Relaxed structures from a DFT study of gaseous GeBrI2; name: bromodiiodogermyl radical

They can include metastable forms and fragments. An ion may have rearranged or come apart. Learned potentials proposed many of the starting structures.

The neutral form of GeBrI2 (1 Br, 1 Ge and 2 I atoms, doublet), relaxed in ωB97X-D3(BJ):
4
pbc="F F F"
Ge -0.494 -0.052 -0.366
Br 1.192 -1.277 -1.337
I 0.25 2.318 -0.193
I -0.948 -0.989 1.896

The cation of GeBrI2 (1 Br, 1 Ge and 2 I atoms, charge +1, singlet), relaxed in ωB97X-D3(BJ):
4
pbc="F F F"
Ge 0.017 -0.011 -0.008
Br 1.595 -1.178 -1.009
I -0.202 2.303 -0.532
I -1.41 -1.114 1.549

The anion of GeBrI2 (1 Br, 1 Ge and 2 I atoms, charge -1, singlet), relaxed in ωB97X-D3(BJ):
4
pbc="F F F"
Ge -0.754 -0.11 -0.578
Br 1.277 -1.323 -1.158
I 0.356 2.262 -0.226
I -0.88 -0.829 1.962
